Relaxed crystal structures

SrPt3Si2 (P6/mmm), relaxed in r2SCAN:
{"group": "P6/mmm", "cell": {"a": 5.715, "c": 3.737}, "sites": [["Sr", "1a", 0, 0, 0], ["Si", "2c", "1/3", "2/3", 0], ["Pt", "3g", 0.5, 0, 0.5]]}

SrRhPt2Si2 (Cmmm), relaxed in r2SCAN:
{"group": "Cmmm", "cell": {"a": 5.644, "b": 9.761, "c": 3.736}, "sites": [["Sr", "2a", 0, 0, 0], ["Rh", "2c", 0.5, 0, 0.5], ["Pt", "4f", 0.25, 0.25, 0.5], ["Si", "4i", 0, 0.3395, 0]]}

SrNiPt2Si2 (Cmmm), relaxed in r2SCAN:
{"group": "Cmmm", "cell": {"a": 5.713, "b": 9.313, "c": 3.706}, "sites": [["Sr", "2a", 0, 0, 0], ["Ni", "2c", 0.5, 0, 0.5], ["Pt", "4f", 0.25, 0.25, 0.5], ["Si", "4i", 0, 0.352, 0]]}

SrPt5Si3 (Cmcm), relaxed in r2SCAN:
{"group": "Cmcm", "cell": {"a": 3.958, "b": 12.499, "c": 12.677}, "sites": [["Sr", "4c", 0, 0.8447, 0.25], ["Pt", "8f", 0, 0.5527, 0.1441], ["Pt", "8f", 0, 0.2076, 0.0764], ["Pt", "4a", 0, 0, 0], ["Si", "8f", 0, 0.3864, 0.0389], ["Si", "4c", 0, 0.1156, 0.25]]}

BaPt5Si3 (Cmcm), no spin, relaxed in r2SCAN:
{"group": "Cmcm", "cell": {"a": 3.983, "b": 12.615, "c": 12.766}, "sites": [["Ba", "4c", 0, 0.8426, 0.25], ["Pt", "8f", 0, 0.5533, 0.1438], ["Pt", "8f", 0, 0.2064, 0.0733], ["Pt", "4a", 0, 0, 0], ["Si", "8f", 0, 0.3856, 0.0357], ["Si", "4c", 0, 0.1142, 0.25]]}

SrIr2Pt2Si4 (P42mc), relaxed in r2SCAN:
{"group": "P4_2mc", "cell": {"a": 6.04, "c": 8.143}, "sites": [["Sr", "2c", 0, 0.5, 0.5], ["Pt", "4d", 0.229, 0, 0.6277], ["Ir", "4e", 0.264, 0.5, 0.8727], ["Si", "4d", 0.2021, 0, 0.3303], ["Si", "4e", 0.2986, 0.5, 0.1724]]}

SrPt2Cu2Si4 (P42mc), no spin, relaxed in r2SCAN:
{"group": "P4_2mc", "cell": {"a": 5.986, "c": 8.226}, "sites": [["Sr", "2c", 0, 0.5, 0.5], ["Pt", "4d", 0.2297, 0, 0.6261], ["Cu", "4e", 0.279, 0.5, 0.8767], ["Si", "4d", 0.2077, 0, 0.3306], ["Si", "4e", 0.2979, 0.5, 0.1693]]}

SrPt4Ge4 (P42/nmc), relaxed in r2SCAN:
{"group": "P4_2/nmc", "origin": 1, "cell": {"a": 6.403, "c": 8.317}, "sites": [["Sr", "2b", 0, 0, 0.5], ["Pt", "8g", 0, 0.289, 0.1749], ["Ge", "8g", 0, 0.2592, 0.8727]]}

BaPt4Ge4 (P42/nmc), no spin, relaxed in r2SCAN:
{"group": "P4_2/nmc", "origin": 1, "cell": {"a": 6.406, "c": 8.473}, "sites": [["Ba", "2b", 0, 0, 0.5], ["Pt", "8g", 0, 0.2903, 0.171], ["Ge", "8g", 0, 0.2604, 0.873]]}

SrRh2Pt3Si3 (Cmcm), relaxed in r2SCAN:
{"group": "Cmcm", "cell": {"a": 3.889, "b": 12.555, "c": 12.636}, "sites": [["Sr", "4c", 0, 0.8429, 0.25], ["Pt", "8f", 0, 0.5492, 0.1443], ["Rh", "8f", 0, 0.2011, 0.0707], ["Pt", "4a", 0, 0, 0], ["Si", "8f", 0, 0.3776, 0.0319], ["Si", "4c", 0, 0.1122, 0.25]]}
